Relaxed surfaces of Hf2P2O9 (C2/m)

Miller indices refer to the conventional cell with roughly a = 13.6 Å, b = 6.6 Å, c = 10.0 Å, beta = 131.7°. A slab's termination, or an adsorbate's site, needn't be the most stable one. Unless it was free, the lattice is the bulk crystal's, which may come from another functional.

A (010) slab with H added as an adsorbate (1 H, 12 Hf, 54 O and 12 P atoms, net moment 1 μB), relaxed in r2SCAN+rVV10 with the first 48 atoms held:
79
Lattice="9.9275 0 0 0.9592 10.1778 0 0 0 24.0999" pbc="T T F"
O 2.06 4.521 6.231
O 8.827 5.657 6.231
O 9.8 2.016 6.29
O 1.086 8.162 6.29
O 8.142 0.342 7.304
O 5.487 1.148 7.317
O 3.545 2.694 7.336
O 7.341 7.484 7.336
O 5.4 9.03 7.317
O 2.744 9.835 7.304
P 8.874 1.764 7.383
P 2.856 4.182 7.388
P 8.031 5.996 7.388
P 2.012 8.413 7.383
O 7.643 2.766 7.494
O 4.295 4.914 7.465
O 6.592 5.264 7.465
O 3.244 7.412 7.494
Hf 3.439 0.609 7.596
Hf 5.737 3.243 7.634
Hf 5.149 6.935 7.634
Hf 7.448 9.569 7.596
O 9.509 1.769 8.809
O 2.264 4.28 8.805
O 8.623 5.898 8.805
O 1.377 8.409 8.809
O 3.402 0.636 9.573
O 5.554 3.13 9.575
O 5.332 7.048 9.575
O 7.485 9.542 9.573
O 1.208 0.162 10.8
P 2.538 0.919 10.8
Hf 9.613 1.872 10.8
O 7.555 2.236 10.8
O 2.006 2.358 10.8
P 6.488 3.305 10.8
O 9.882 3.916 10.8
Hf 1.99 4.51 10.8
O 7.065 4.706 10.8
O 3.822 5.472 10.8
Hf 8.896 5.667 10.8
O 1.005 6.261 10.8
P 4.399 6.872 10.8
O 8.88 7.82 10.8
O 3.332 7.942 10.8
Hf 1.274 8.306 10.8
P 8.349 9.259 10.8
O 9.679 10.016 10.8
O 3.415 0.605 11.993
O 5.559 3.117 12.034
O 7.525 9.546 12.043
O 5.301 7.052 12.054
O 9.571 1.816 12.839
O 2.247 4.361 12.797
O 8.591 5.808 12.79
O 1.334 8.438 12.788
Hf 3.595 0.495 13.971
O 7.625 2.837 14.032
Hf 5.652 3.235 13.993
Hf 5.096 6.915 14.015
Hf 7.335 9.567 14.038
P 8.757 1.789 14.137
O 3.527 2.613 14.053
O 6.492 5.232 14.115
O 3.196 7.386 14.052
P 2.776 4.026 14.193
P 7.959 5.949 14.183
O 7.327 7.426 14.206
P 2.014 8.452 14.195
O 2.786 9.835 14.251
O 8.138 0.407 14.359
O 4.152 4.839 14.388
O 5.509 1.221 14.57
O 5.403 8.888 14.593
O 9.668 2.12 15.339
H 0.327 2.919 15.297
O 1.798 4.02 15.281
O 8.726 5.539 15.344
O 1.115 8.208 15.315

A (010) slab (12 Hf, 54 O and 12 P atoms), relaxed in r2SCAN+rVV10 with the first 48 atoms held:
78
Lattice="9.9275 0 0 0.9592 10.1778 0 0 0 24.0999" pbc="T T F"
O 2.06 4.521 6.231
O 8.827 5.657 6.231
O 9.8 2.016 6.29
O 1.086 8.162 6.29
O 8.142 0.342 7.304
O 5.487 1.148 7.317
O 3.545 2.694 7.336
O 7.341 7.484 7.336
O 5.4 9.03 7.317
O 2.744 9.835 7.304
P 8.874 1.764 7.383
P 2.856 4.182 7.388
P 8.031 5.996 7.388
P 2.012 8.413 7.383
O 7.643 2.766 7.494
O 4.295 4.914 7.465
O 6.592 5.264 7.465
O 3.244 7.412 7.494
Hf 3.439 0.609 7.596
Hf 5.737 3.243 7.634
Hf 5.149 6.935 7.634
Hf 7.448 9.569 7.596
O 9.509 1.769 8.809
O 2.264 4.28 8.805
O 8.623 5.898 8.805
O 1.377 8.409 8.809
O 3.402 0.636 9.573
O 5.554 3.13 9.575
O 5.332 7.048 9.575
O 7.485 9.542 9.573
O 1.208 0.162 10.8
P 2.538 0.919 10.8
Hf 9.613 1.872 10.8
O 7.555 2.236 10.8
O 2.006 2.358 10.8
P 6.488 3.305 10.8
O 9.882 3.916 10.8
Hf 1.99 4.51 10.8
O 7.065 4.706 10.8
O 3.822 5.472 10.8
Hf 8.896 5.667 10.8
O 1.005 6.261 10.8
P 4.399 6.872 10.8
O 8.88 7.82 10.8
O 3.332 7.942 10.8
Hf 1.274 8.306 10.8
P 8.349 9.259 10.8
O 9.679 10.016 10.8
O 3.402 0.641 12.028
O 5.553 3.129 12.024
O 5.335 7.049 12.023
O 7.484 9.544 12.026
O 9.519 1.765 12.791
O 2.259 4.27 12.795
O 8.621 5.895 12.794
O 1.376 8.409 12.792
Hf 3.44 0.612 14.005
Hf 5.74 3.245 13.965
Hf 5.152 6.936 13.963
Hf 7.448 9.571 14.003
O 7.645 2.765 14.09
O 4.298 4.918 14.112
O 6.595 5.265 14.147
O 3.248 7.415 14.099
P 8.876 1.764 14.214
P 2.86 4.188 14.209
P 8.035 5.999 14.214
P 2.015 8.415 14.216
O 8.146 0.342 14.293
O 5.488 1.151 14.285
O 3.549 2.699 14.276
O 7.344 7.487 14.261
O 5.401 9.033 14.281
O 2.746 9.837 14.292
O 9.796 2.022 15.31
O 1.096 8.161 15.313
O 2.075 4.543 15.369
O 8.836 5.668 15.369

A (010) slab (12 Hf, 54 O and 12 P atoms), relaxed in HSE06+D4 with the first 48 atoms held:
78
Lattice="9.9275 0 0 0.9592 10.1778 0 0 0 24.0999" pbc="T T F"
O 2.06 4.521 6.231
O 8.827 5.657 6.231
O 9.8 2.016 6.29
O 1.086 8.162 6.29
O 8.142 0.342 7.304
O 5.487 1.148 7.317
O 3.545 2.694 7.336
O 7.341 7.484 7.336
O 5.4 9.03 7.317
O 2.744 9.835 7.304
P 8.874 1.764 7.383
P 2.856 4.182 7.388
P 8.031 5.996 7.388
P 2.012 8.413 7.383
O 7.643 2.766 7.494
O 4.295 4.914 7.465
O 6.592 5.264 7.465
O 3.244 7.412 7.494
Hf 3.439 0.609 7.596
Hf 5.737 3.243 7.634
Hf 5.149 6.935 7.634
Hf 7.448 9.569 7.596
O 9.509 1.769 8.809
O 2.264 4.28 8.805
O 8.623 5.898 8.805
O 1.377 8.409 8.809
O 3.402 0.636 9.573
O 5.554 3.13 9.575
O 5.332 7.048 9.575
O 7.485 9.542 9.573
O 1.208 0.162 10.8
P 2.538 0.919 10.8
Hf 9.613 1.872 10.8
O 7.555 2.236 10.8
O 2.006 2.358 10.8
P 6.488 3.305 10.8
O 9.882 3.916 10.8
Hf 1.99 4.51 10.8
O 7.065 4.706 10.8
O 3.822 5.472 10.8
Hf 8.896 5.667 10.8
O 1.005 6.261 10.8
P 4.399 6.872 10.8
O 8.88 7.82 10.8
O 3.332 7.942 10.8
Hf 1.274 8.306 10.8
P 8.349 9.259 10.8
O 9.679 10.016 10.8
O 3.395 0.639 12.024
O 5.563 3.131 12.024
O 5.323 7.047 12.024
O 7.491 9.539 12.024
O 9.498 1.77 12.789
O 2.277 4.274 12.791
O 8.61 5.903 12.791
O 1.389 8.408 12.789
Hf 3.441 0.607 14.001
Hf 5.74 3.242 13.964
Hf 5.146 6.936 13.964
Hf 7.446 9.57 14.001
O 7.638 2.761 14.105
O 4.298 4.907 14.133
O 6.588 5.27 14.133
O 3.249 7.417 14.105
P 8.865 1.762 14.211
P 2.867 4.174 14.203
P 8.02 6.004 14.203
P 2.022 8.416 14.211
O 8.135 0.346 14.291
O 5.482 1.146 14.278
O 3.556 2.693 14.254
O 7.331 7.485 14.254
O 5.405 9.032 14.278
O 2.752 9.831 14.291
O 9.789 2.01 15.3
O 1.098 8.167 15.3
O 2.071 4.505 15.358
O 8.816 5.673 15.358

A (010) slab with H added as an adsorbate (1 H, 12 Hf, 54 O and 12 P atoms, net moment 1 μB), relaxed in HSE06+D4 with the first 48 atoms held:
79
Lattice="9.9275 0 0 0.9592 10.1778 0 0 0 24.0999" pbc="T T F"
O 2.06 4.521 6.231
O 8.827 5.657 6.231
O 9.8 2.016 6.29
O 1.086 8.162 6.29
O 8.142 0.342 7.304
O 5.487 1.148 7.317
O 3.545 2.694 7.336
O 7.341 7.484 7.336
O 5.4 9.03 7.317
O 2.744 9.835 7.304
P 8.874 1.764 7.383
P 2.856 4.182 7.388
P 8.031 5.996 7.388
P 2.012 8.413 7.383
O 7.643 2.766 7.494
O 4.295 4.914 7.465
O 6.592 5.264 7.465
O 3.244 7.412 7.494
Hf 3.439 0.609 7.596
Hf 5.737 3.243 7.634
Hf 5.149 6.935 7.634
Hf 7.448 9.569 7.596
O 9.509 1.769 8.809
O 2.264 4.28 8.805
O 8.623 5.898 8.805
O 1.377 8.409 8.809
O 3.402 0.636 9.573
O 5.554 3.13 9.575
O 5.332 7.048 9.575
O 7.485 9.542 9.573
O 1.208 0.162 10.8
P 2.538 0.919 10.8
Hf 9.613 1.872 10.8
O 7.555 2.236 10.8
O 2.006 2.358 10.8
P 6.488 3.305 10.8
O 9.882 3.916 10.8
Hf 1.99 4.51 10.8
O 7.065 4.706 10.8
O 3.822 5.472 10.8
Hf 8.896 5.667 10.8
O 1.005 6.261 10.8
P 4.399 6.872 10.8
O 8.88 7.82 10.8
O 3.332 7.942 10.8
Hf 1.274 8.306 10.8
P 8.349 9.259 10.8
O 9.679 10.016 10.8
O 3.408 0.613 11.992
O 5.574 3.12 12.037
O 7.531 9.541 12.041
O 5.287 7.049 12.056
O 9.554 1.824 12.838
O 2.265 4.356 12.791
O 8.582 5.806 12.788
O 1.35 8.435 12.787
Hf 3.599 0.494 13.968
O 3.539 2.613 14.049
Hf 5.657 3.236 13.995
Hf 5.097 6.92 14.017
Hf 7.337 9.571 14.035
P 8.754 1.792 14.138
O 7.625 2.838 14.051
O 6.49 5.238 14.116
O 3.202 7.39 14.061
P 2.787 4.019 14.185
P 7.95 5.956 14.175
O 7.318 7.427 14.196
P 2.025 8.454 14.19
O 2.795 9.831 14.249
O 8.136 0.416 14.36
O 4.153 4.832 14.39
O 5.507 1.222 14.562
O 5.412 8.892 14.586
O 9.675 2.116 15.331
H 0.337 2.909 15.291
O 1.8 4.001 15.261
O 8.717 5.559 15.337
O 1.124 8.214 15.306
